Relaxed structures from a DFT study of benzotriazole adsorbed on α-cristobalite SiO2(101) with 2.4 OSiMe3 and 2.4 OH per nm²

They can include metastable forms and reference structures, such as a clean host or a free molecule. Learned potentials proposed many of the starting structures, and made any amorphous part.

A slab (C18H53N3O64Si36), relaxed in r2SCAN+rVV10 with the first 40 atoms held:
174
Lattice="12.8567 0 0 -2.0524 12.6918 0 0 0 33" pbc="T T F"
H 7.08 2.814 5
H 3.353 5.987 5
H -0.375 9.16 5
H 8.755 12.333 5
H 1.73 0.184 5.474
H 10.859 3.357 5.474
H 7.132 6.53 5.474
H 3.405 9.703 5.474
O 5.86 1.102 6.332
O 2.133 4.275 6.332
O 11.262 7.448 6.332
O 7.535 10.621 6.332
Si 6.589 2.542 6.355
Si 2.862 5.715 6.355
Si -0.866 8.888 6.355
Si 8.264 12.061 6.355
Si 2.254 0.294 6.843
O 9.267 0.518 6.773
Si 11.383 3.467 6.843
O 5.539 3.691 6.773
Si 7.656 6.64 6.843
O 1.812 6.864 6.773
Si 3.929 9.813 6.843
O 10.941 10.037 6.773
O 0 2.816 6.898
O 9.129 5.989 6.898
O 5.402 9.162 6.898
O 1.675 12.335 6.898
Si 5.232 0.017 7.345
O 2.383 1.84 7.29
Si 1.505 3.19 7.345
O 11.512 5.013 7.29
Si 10.634 6.363 7.345
O 7.785 8.186 7.29
Si 6.907 9.536 7.345
O 4.058 11.358 7.29
O 7.806 2.577 7.414
O 4.078 5.75 7.414
O 0.351 8.923 7.414
O 9.48 12.096 7.414
Si 9.103 1.723 7.833
Si 5.376 4.891 7.846
Si 1.651 8.067 7.846
O 10.412 2.669 7.866
O 6.683 5.84 7.865
O 2.955 9.019 7.866
Si 10.775 11.236 7.851
O -0.772 12.186 7.866
O 5.269 0.642 8.833
O 1.556 3.802 8.844
O 10.679 6.982 8.839
O 6.927 10.149 8.848
O 8.862 1.135 9.308
O 5.164 4.286 9.327
O 1.461 7.489 9.341
O 10.559 10.646 9.339
O 0.47 1.878 10.243
O 9.555 5.069 10.217
O 5.859 8.218 10.229
O 2.104 11.41 10.23
Si 4.825 0.194 10.313
Si 1.11 3.359 10.331
Si 10.22 6.542 10.325
Si 6.484 9.706 10.344
O 11.071 0.584 10.634
Si 9.577 1.172 10.749
O 7.337 3.738 10.749
Si 5.833 4.323 10.797
O 3.612 6.951 10.814
Si 2.109 7.522 10.82
O -0.145 10.116 10.767
Si -1.658 10.683 10.823
O 3.708 1.211 10.881
O -0.002 4.386 10.893
O 9.124 7.579 10.891
O 5.385 10.738 10.933
O 6.087 0.236 11.306
Si 12.528 0.898 11.259
O 9.668 2.681 11.337
Si 8.834 4.065 11.265
O 11.484 6.561 11.329
Si 5.123 7.256 11.311
O 7.749 9.753 11.346
Si 1.348 10.434 11.273
O 2.362 3.404 11.35
O 5.907 5.834 11.367
O 2.137 9.033 11.423
O -1.581 12.195 11.4
O 8.706 0.251 11.73
O 4.95 3.396 11.779
O 1.22 6.591 11.784
O 10.326 9.759 11.811
Si 5.297 12.069 11.846
Si 3.607 2.502 11.853
Si -0.118 5.686 11.85
Si 8.981 8.857 11.88
O 12.437 1.541 12.743
O 5.237 8.008 12.718
H 12.042 2.413 12.84
O 8.866 4.687 12.765
O 1.383 11.072 12.78
H 8.315 5.455 12.949
H 1.195 12.011 12.897
O 3.377 1.956 13.352
H 7.471 2.226 13.365
O -0.316 5.2 13.369
O 8.755 8.345 13.378
O 5.106 11.78 13.417
H 4.605 8.004 13.475
H -0.056 8.157 13.735
H 2.378 9.704 13.824
H 11.049 7.981 13.862
H 5.869 1.807 13.963
H 3.308 4.978 14.025
H 6.608 6.267 13.962
C 6.927 1.823 14.223
H 7.904 12.211 14.213
H 6.153 9.737 14.275
C -0.868 7.805 14.381
H 9.78 1.244 14.486
H 0.707 3.252 14.529
H 4.868 4.308 14.513
Si 7.578 0.13 14.66
N 2.59 9.272 14.718
C 9.442 0.261 14.824
Si 3.093 2.648 14.848
C 3.809 4.365 14.781
Si -0.557 6.018 14.805
Si 7.989 8.145 14.837
N 3.593 8.385 14.847
C 7.162 6.472 14.881
H 0.897 1.56 14.97
H 7.071 2.527 15.048
H 10.014 5.095 15.047
H 7.855 5.652 15.077
C 6.778 9.505 15.136
C 1.265 2.569 15.17
H 1.824 6.407 15.349
H -0.856 8.424 15.281
H 7.305 10.41 15.44
C 10.93 5.076 15.639
H 11.244 4.03 15.718
H 3.732 4.894 15.733
H 6.421 6.473 15.687
H 0.428 10.963 15.662
H 9.771 0.133 15.859
C 0.961 5.998 15.875
C 2.064 9.562 15.93
H 6.122 9.206 15.957
H 3.653 0.567 16.072
H 5.012 1.691 16.133
N 3.75 8.074 16.092
H 3.653 12.002 16.051
C 3.926 1.622 16.157
H 1.042 2.81 16.212
H 1.229 5.01 16.243
H 9.974 7.469 16.221
C 9.237 8.269 16.216
H 9.767 9.224 16.176
C 4.725 12.147 16.198
C 1.021 10.384 16.358
H 5.158 11.187 16.479
H 10.711 5.43 16.648
H 0.774 6.638 16.743
C 2.826 8.78 16.818
H 6.905 0.142 17.038
H 3.592 1.962 17.142
H 8.697 8.232 17.167
C 0.783 10.398 17.718
H -0.013 11.02 18.108
C 2.568 8.805 18.191
C 1.545 9.624 18.621
H 3.149 8.203 18.877
H 1.312 9.679 19.677

A slab (C18H53N3O64Si36), relaxed in r2SCAN+rVV10 with the first 40 atoms held:
174
Lattice="12.8567 0 0 -2.0524 12.6918 0 0 0 33" pbc="T T F"
H 7.08 2.814 5
H 3.353 5.987 5
H -0.375 9.16 5
H 8.755 12.333 5
H 1.73 0.184 5.474
H 10.859 3.357 5.474
H 7.132 6.53 5.474
H 3.405 9.703 5.474
O 5.86 1.102 6.332
O 2.133 4.275 6.332
O 11.262 7.448 6.332
O 7.535 10.621 6.332
Si 6.589 2.542 6.355
Si 2.862 5.715 6.355
Si -0.866 8.888 6.355
Si 8.264 12.061 6.355
Si 2.254 0.294 6.843
O 9.267 0.518 6.773
Si 11.383 3.467 6.843
O 5.539 3.691 6.773
Si 7.656 6.64 6.843
O 1.812 6.864 6.773
Si 3.929 9.813 6.843
O 10.941 10.037 6.773
O 0 2.816 6.898
O 9.129 5.989 6.898
O 5.402 9.162 6.898
O 1.675 12.335 6.898
Si 5.232 0.017 7.345
O 2.383 1.84 7.29
Si 1.505 3.19 7.345
O 11.512 5.013 7.29
Si 10.634 6.363 7.345
O 7.785 8.186 7.29
Si 6.907 9.536 7.345
O 4.058 11.358 7.29
O 7.806 2.577 7.414
O 4.078 5.75 7.414
O 0.351 8.923 7.414
O 9.48 12.096 7.414
Si 9.103 1.724 7.833
Si 5.376 4.891 7.846
Si 1.651 8.068 7.846
O 10.412 2.67 7.866
O 6.682 5.841 7.865
O 2.955 9.019 7.866
Si 10.775 11.236 7.851
O -0.772 12.186 7.866
O 5.269 0.641 8.833
O 1.556 3.803 8.844
O 10.68 6.984 8.838
O 6.926 10.151 8.847
O 8.865 1.136 9.309
O 5.167 4.285 9.326
O 1.461 7.496 9.344
O 10.558 10.645 9.338
O 0.467 1.882 10.244
O 9.553 5.074 10.216
O 5.854 8.224 10.228
O 2.102 11.41 10.229
Si 4.823 0.194 10.313
Si 1.11 3.362 10.332
Si 10.22 6.545 10.323
Si 6.482 9.711 10.343
O 11.072 0.585 10.64
Si 9.578 1.175 10.751
O 7.339 3.739 10.752
Si 5.835 4.323 10.796
O 3.612 6.953 10.815
Si 2.11 7.527 10.822
O -0.146 10.111 10.765
Si -1.657 10.683 10.822
O 3.706 1.212 10.881
O 0 4.391 10.894
O 9.124 7.584 10.886
O 5.385 10.743 10.935
O 6.084 0.238 11.307
Si 12.531 0.899 11.261
O 9.671 2.685 11.337
O 2.362 3.406 11.35
Si 8.837 4.069 11.267
O 11.483 6.564 11.328
Si 5.125 7.257 11.308
O 7.747 9.756 11.345
Si 1.345 10.439 11.276
O 5.908 5.835 11.363
O 2.137 9.037 11.432
O -1.576 12.196 11.395
O 8.703 0.257 11.729
O 4.951 3.397 11.777
O 1.22 6.596 11.786
O 10.324 9.763 11.811
Si 5.296 12.074 11.849
Si 3.607 2.503 11.853
Si -0.118 5.69 11.851
Si 8.98 8.86 11.877
O 12.445 1.538 12.747
O 5.236 8.019 12.71
H 12.047 2.408 12.848
O 8.871 4.691 12.766
O 1.375 11.081 12.779
H 8.347 5.48 12.939
H 1.19 12.021 12.887
H 7.463 2.232 13.341
O 3.38 1.964 13.354
O -0.319 5.208 13.371
O 8.751 8.341 13.373
O 5.108 11.789 13.421
H 4.674 7.913 13.513
H -0.063 8.173 13.715
H 2.51 9.478 13.688
H 11.045 7.988 13.85
H 5.867 1.819 13.96
H 3.313 4.996 13.981
H 6.607 6.272 13.975
C 6.929 1.837 14.208
H 7.911 12.241 14.191
H 6.139 9.737 14.273
C -0.87 7.82 14.367
H 9.781 1.272 14.477
H 0.715 3.277 14.521
H 4.875 4.333 14.474
N 2.679 9.157 14.634
Si 7.584 0.149 14.655
C 3.817 4.395 14.744
C 9.448 0.285 14.81
Si 3.103 2.679 14.842
Si -0.55 6.038 14.802
Si 7.989 8.158 14.836
C 7.159 6.487 14.893
N 3.663 8.276 14.891
H 0.91 1.59 14.98
H 7.081 2.549 15.025
H 10.023 5.116 15.071
H 7.852 5.668 15.094
C 6.78 9.523 15.126
C 1.276 2.602 15.168
H 1.837 6.426 15.312
H -0.857 8.445 15.262
H 0.51 10.961 15.323
H 7.313 10.435 15.4
H 11.259 4.057 15.74
H 3.744 4.938 15.689
C 10.944 5.102 15.655
H 6.419 6.494 15.7
H 9.784 0.152 15.842
C 2.11 9.573 15.79
C 0.978 6.032 15.857
H 6.143 9.242 15.967
H 3.673 0.62 16.097
H 5.028 1.75 16.137
C 1.065 10.447 16.096
H 3.668 12.031 16.067
C 3.943 1.677 16.165
H 1.052 2.854 16.207
H 1.248 5.05 16.242
H 9.977 7.492 16.216
N 3.767 8.089 16.166
C 9.241 8.291 16.21
H 9.771 9.246 16.162
C 4.741 12.18 16.203
H 5.179 11.224 16.495
H 10.735 5.465 16.663
H 0.806 6.691 16.713
C 2.826 8.874 16.779
H 6.926 0.186 17.034
H 3.609 2.033 17.144
H 8.704 8.259 17.164
C 0.777 10.596 17.438
H -0.023 11.264 17.733
C 2.519 9.04 18.133
C 1.493 9.908 18.441
H 3.068 8.504 18.896
H 1.222 10.069 19.477

A slab (C18H53N3O64Si36), relaxed in r2SCAN+rVV10 with the first 40 atoms held:
174
Lattice="12.8567 0 0 -2.0524 12.6918 0 0 0 33" pbc="T T F"
H 7.08 2.814 5
H 3.353 5.987 5
H -0.375 9.16 5
H 8.755 12.333 5
H 1.73 0.184 5.474
H 10.859 3.357 5.474
H 7.132 6.53 5.474
H 3.405 9.703 5.474
O 5.86 1.102 6.332
O 2.133 4.275 6.332
O 11.262 7.448 6.332
O 7.535 10.621 6.332
Si 6.589 2.542 6.355
Si 2.862 5.715 6.355
Si -0.866 8.888 6.355
Si 8.264 12.061 6.355
Si 2.254 0.294 6.843
O 9.267 0.518 6.773
Si 11.383 3.467 6.843
O 5.539 3.691 6.773
Si 7.656 6.64 6.843
O 1.812 6.864 6.773
Si 3.929 9.813 6.843
O 10.941 10.037 6.773
O 0 2.816 6.898
O 9.129 5.989 6.898
O 5.402 9.162 6.898
O 1.675 12.335 6.898
Si 5.232 0.017 7.345
O 2.383 1.84 7.29
Si 1.505 3.19 7.345
O 11.512 5.013 7.29
Si 10.634 6.363 7.345
O 7.785 8.186 7.29
Si 6.907 9.536 7.345
O 4.058 11.358 7.29
O 7.806 2.577 7.414
O 4.078 5.75 7.414
O 0.351 8.923 7.414
O 9.48 12.096 7.414
Si 9.107 1.72 7.848
Si 5.374 4.892 7.845
Si 1.647 8.069 7.837
Si 10.777 11.236 7.847
O 10.409 2.675 7.865
O 6.683 5.84 7.866
O 2.958 9.014 7.865
O -0.772 12.187 7.865
O 5.282 0.636 8.841
O 10.675 6.997 8.83
O 6.965 10.146 8.843
O 1.514 3.795 8.851
O 8.929 1.144 9.346
O 5.15 4.303 9.33
O 1.408 7.494 9.32
O 10.563 10.627 9.324
O 9.649 5.044 10.238
O 5.925 8.197 10.249
O 2.131 11.389 10.204
Si 4.842 0.17 10.323
O 0.495 1.869 10.298
Si 10.278 6.536 10.32
Si 6.542 9.687 10.331
Si 1.119 3.355 10.362
O 3.639 6.962 10.598
O 7.352 3.81 10.683
O -0.102 10.075 10.709
O 11.093 0.626 10.821
Si 9.582 1.17 10.826
Si 5.828 4.331 10.794
Si 2.14 7.529 10.754
Si -1.606 10.66 10.786
O 3.736 1.183 10.918
O 9.145 7.517 10.922
O 5.421 10.696 10.903
O 0.034 4.381 10.985
Si 8.83 4.088 11.248
O 6.112 0.187 11.32
O 2.427 3.419 11.309
O 11.563 6.601 11.283
Si 5.09 7.236 11.252
O 7.805 9.738 11.333
Si 1.379 10.414 11.26
Si 12.599 0.894 11.361
O 9.581 2.676 11.441
O 5.864 5.828 11.41
O 2.208 9.028 11.372
O -1.526 12.164 11.36
O 8.703 0.214 11.776
O 5.007 3.353 11.772
O 1.314 6.582 11.751
O 10.386 9.718 11.77
Si 5.312 12.004 11.849
Si 3.633 2.498 11.857
Si -0.057 5.733 11.867
Si 9.039 8.834 11.861
O 8.799 4.754 12.747
O 4.974 7.87 12.738
O 1.365 11.079 12.742
O -0.153 1.536 12.82
H 8.572 5.687 12.838
H 4.586 8.745 12.833
H 0.929 11.932 12.841
H 11.984 1.806 13.43
O 3.388 2.023 13.373
O -0.286 5.457 13.433
O 8.789 8.323 13.369
H 0.035 8.556 13.407
O 5.115 11.518 13.368
H 7.462 1.752 13.729
H 5.706 1.591 13.789
H 11.225 8.218 13.863
H 8.58 11.389 13.897
H 9.575 3.648 13.965
H 3.996 5.002 14.136
C -0.603 8.192 14.217
H 2.356 6.91 14.348
H 10.177 10.786 14.347
C 6.622 1.422 14.351
H 0.956 3.687 14.37
H 6.059 9.591 14.502
H 5.339 3.972 14.623
Si -0.054 6.488 14.73
C 9.129 10.822 14.656
N 10.914 2.3 14.785
N 9.854 3.128 14.799
Si 8.472 9.088 14.826
Si 4.843 12.328 14.803
Si 3.215 2.747 14.868
C 4.314 4.258 14.87
H 6.328 7.911 14.947
H -0.502 8.906 15.04
H 2.537 11.437 15.003
C 6.648 8.937 15.144
H 0.884 2.143 15.207
H 6.612 2.058 15.238
C 1.422 3.091 15.153
C 1.739 6.626 15.203
H 9.248 0.074 15.428
H 2.144 5.709 15.626
C 3.448 11.398 15.602
H 9.077 11.386 15.588
H 3.748 10.347 15.674
H 4.322 4.747 15.848
H 10.749 5.709 15.864
C 6.327 12.324 15.919
N 11.142 1.855 15.979
H 7.649 4.574 16.024
H 1.841 7.415 15.955
H 3.212 0.601 16.089
C 9.367 3.24 16.056
H 1.282 3.597 16.111
C 11.809 5.748 16.116
H 10.406 8.198 16.15
C 3.717 1.561 16.212
C 9.32 8.189 16.215
H 6.411 9.167 16.185
H 4.786 1.378 16.28
H -0.712 4.726 16.306
H 8.99 7.149 16.282
H 6.609 11.341 16.29
C 8.301 3.944 16.618
H 3.225 11.75 16.61
H 8.143 0.26 16.785
C 10.211 2.411 16.817
H -0.949 6.316 17.043
H 3.386 1.978 17.168
H 9.038 8.674 17.155
C 8.117 3.78 17.977
C 10.01 2.258 18.191
H 7.303 4.301 18.466
H 10.655 1.617 18.778
C 8.957 2.952 18.752
H 8.763 2.862 19.814

A slab (C18H53N3O64Si36), relaxed in r2SCAN+rVV10 with the first 40 atoms held:
174
Lattice="12.8567 0 0 -2.0524 12.6918 0 0 0 33" pbc="T T F"
H 7.08 2.814 5
H 3.353 5.987 5
H -0.375 9.16 5
H 8.755 12.333 5
H 1.73 0.184 5.474
H 10.859 3.357 5.474
H 7.132 6.53 5.474
H 3.405 9.703 5.474
O 5.86 1.102 6.332
O 2.133 4.275 6.332
O 11.262 7.448 6.332
O 7.535 10.621 6.332
Si 6.589 2.542 6.355
Si 2.862 5.715 6.355
Si -0.866 8.888 6.355
Si 8.264 12.061 6.355
Si 2.254 0.294 6.843
O 9.267 0.518 6.773
Si 11.383 3.467 6.843
O 5.539 3.691 6.773
Si 7.656 6.64 6.843
O 1.812 6.864 6.773
Si 3.929 9.813 6.843
O 10.941 10.037 6.773
O 0 2.816 6.898
O 9.129 5.989 6.898
O 5.402 9.162 6.898
O 1.675 12.335 6.898
Si 5.232 0.017 7.345
O 2.383 1.84 7.29
Si 1.505 3.19 7.345
O 11.512 5.013 7.29
Si 10.634 6.363 7.345
O 7.785 8.186 7.29
Si 6.907 9.536 7.345
O 4.058 11.358 7.29
O 7.806 2.577 7.414
O 4.078 5.75 7.414
O 0.351 8.923 7.414
O 9.48 12.096 7.414
Si 9.104 1.722 7.834
Si 5.376 4.893 7.845
Si 1.648 8.067 7.838
O 10.409 2.673 7.866
O 6.681 5.846 7.866
O 2.957 9.014 7.866
Si 10.779 11.232 7.853
O -0.776 12.191 7.866
O 5.266 0.636 8.838
O 1.542 3.809 8.843
O 10.676 7.011 8.828
O 6.918 10.162 8.844
O 8.889 1.118 9.308
O 5.178 4.305 9.334
O 1.426 7.468 9.317
O 10.601 10.604 9.332
O 9.639 5.075 10.213
Si 4.833 0.203 10.333
O 0.498 1.921 10.302
Si 10.267 6.562 10.322
O 5.867 8.235 10.252
Si 6.5 9.72 10.339
O 2.118 11.423 10.261
Si 1.14 3.4 10.356
O 11.121 0.591 10.634
O 3.637 6.9 10.646
Si 9.625 1.169 10.741
O 7.39 3.791 10.702
Si 5.878 4.336 10.79
Si 2.152 7.524 10.754
O -0.096 10.065 10.813
Si -1.601 10.654 10.812
O 3.745 1.243 10.907
O 0.056 4.442 10.942
O 9.147 7.563 10.924
O 5.401 10.722 10.98
Si 8.889 4.074 11.243
O 6.133 0.257 11.293
Si 12.581 0.889 11.275
O 9.679 2.675 11.321
O 2.435 3.464 11.32
O 11.546 6.627 11.3
Si 5.097 7.223 11.253
O 2.279 9.039 11.306
O 7.779 9.766 11.319
Si 1.409 10.409 11.312
O -1.521 12.178 11.338
O 5.931 5.847 11.387
O 8.761 0.236 11.729
O 5.027 3.399 11.783
O 1.287 6.649 11.788
O 10.35 9.761 11.815
Si 5.331 12.093 11.841
Si 3.652 2.544 11.857
Si -0.065 5.761 11.863
Si 9.002 8.87 11.871
O 8.902 4.7 12.742
O 12.472 1.527 12.754
O 5.013 7.847 12.754
H 4.574 8.7 12.839
O 1.473 11.004 12.809
H 8.41 5.516 12.869
H 0.708 11.477 13.196
O 3.411 2.09 13.381
O -0.281 5.401 13.413
O 8.697 8.398 13.377
O 5.152 11.785 13.417
H 12.646 0.89 13.471
H 7.812 2.231 13.549
H -0.153 8.514 13.648
H 6.116 1.906 13.914
H 11.005 8.086 13.859
H 3.607 5.146 13.962
H 6.684 6.099 14.099
H 6.3 9.899 14.236
H 9.987 0.425 14.261
C 7.133 1.828 14.304
C -0.873 8.054 14.332
H 0.797 3.453 14.417
H 5.092 4.332 14.454
N -0.532 11.809 14.527
N -1.741 12.244 14.629
Si 7.572 0.067 14.713
C 4.047 4.5 14.726
Si 3.188 2.85 14.837
Si -0.325 6.336 14.782
H 2.07 6.947 14.834
Si 7.941 8.106 14.817
H 8.172 5.599 14.942
C 7.371 6.338 14.916
C 6.461 9.211 15.065
C 7.361 12.683 15.084
H 7.212 2.476 15.181
C 1.366 2.943 15.195
H 5.555 8.612 15.171
H -0.911 8.678 15.228
H 7.691 11.654 15.24
H 0.97 1.929 15.28
H 1.831 10.497 15.385
H 10.373 5.385 15.515
C 1.362 6.523 15.551
H 4.031 5.046 15.671
C -0.171 11.232 15.716
H 6.795 6.225 15.84
C 11.375 5.452 15.943
H 1.779 5.59 15.926
N 10.655 11.981 15.866
H 3.471 12.156 15.926
H 9.613 0.578 15.988
H 6.583 9.802 15.975
H 5.045 1.802 16.131
H 1.186 3.445 16.149
H 11.731 4.43 16.098
H 9.537 9.48 16.109
C 1.016 10.597 16.09
C 4.537 12.097 16.148
H 9.7 12.234 16.081
H 3.586 0.805 16.179
C 3.958 1.833 16.193
H 9.99 7.782 16.219
C 9.143 8.465 16.197
H 4.782 11.053 16.344
H 1.283 7.222 16.389
C -1.257 11.338 16.603
H 11.307 5.939 16.918
H 4.714 12.671 17.061
H 3.692 2.264 17.163
H 8.62 8.389 17.155
C 1.068 10.096 17.374
H 1.967 9.596 17.714
C -1.21 10.819 17.896
C -0.026 10.204 18.257
H 10.808 10.885 18.577
H 0.066 9.783 19.251
